Cubic Ta4SiSe8 from first principles

The starting structure is a guess, made by putting other elements into a structure that a learned potential had relaxed, and scaling its cell.

We optimised the atoms and lattice with plane-wave r2SCAN in our DFT code, keeping the symmetry. We then ran the hybrid HSE06 (VASP) on the result. For comparison we relaxed it with PBEsol (our DFT code) and r2SCAN+SOC (our DFT code).

Computing times, on virtual CPUs of a shared AMD EPYC server
Method | k-points | One run
r2SCAN (our DFT code) | 6×6×6 | 90 s on 1 CPU
r2SCAN (GPAW) | 6×6×6 | not given
PBEsol (our DFT code) | 6×6×6 | 50 s on 1 CPU
MVS (VASP) | 6×6×6 | not given
r2SCAN+SOC (our DFT code) | 6×6×6 | 1.7 min on 2 CPUs
HSE06 (VASP) | 6×6×6 | not given
One run is the wall time to compute the 13-atom cell from scratch, at fixed geometry with those k-points, plus any analysis of its bands, orbitals and charges, which differs between methods. HSE06 (VASP) takes its exact exchange from every second k-point along each axis.

HSE06 tends to make a metal's bands too wide and its moments too large, so a GGA is often nearer to measurement. The density of states is a broadened average over interpolated bands, and can be 20% or more from the value at the Fermi level itself.

The crystal is cubic (F-43m). Its primitive cell in POSCAR format:
Ta4SiSe8
1.0
0 5.2002 5.2002
5.2002 0 5.2002
5.2002 5.2002 0
Si Se Ta
1 8 4
Direct
0 0 0
0.8673 0.3981 0.8673
0.8673 0.8673 0.3981
0.8673 0.8673 0.8673
0.3981 0.8673 0.8673
0.3639 0.9084 0.3639
0.3639 0.3639 0.9084
0.3639 0.3639 0.3639
0.9084 0.3639 0.3639
0.6011 0.1966 0.6011
0.6011 0.6011 0.1966
0.6011 0.6011 0.6011
0.1966 0.6011 0.6011

Formation energy (eV/atom): r2SCAN gives −0.751, PBEsol gives −0.676, r2SCAN+SOC gives −0.754
Volume per atom (Å³): r2SCAN gives 21.63, PBEsol gives 21.01, r2SCAN+SOC gives 21.64
Density of states within 0.4 eV of E_F (states/eV per atom): r2SCAN gives 0.58, HSE06 gives 0.49, PBEsol gives 0.58, r2SCAN+SOC gives 0.51
Highest phonon at Γ (cm⁻¹): PBEsol gives 323

It has no band gap in r2SCAN, and the states at the Fermi level are mainly Ta d. It has none in HSE06 either.

At 0 K, PBEsol finds it unstable, with imaginary vibration at the zone centre (down to 88i cm⁻¹).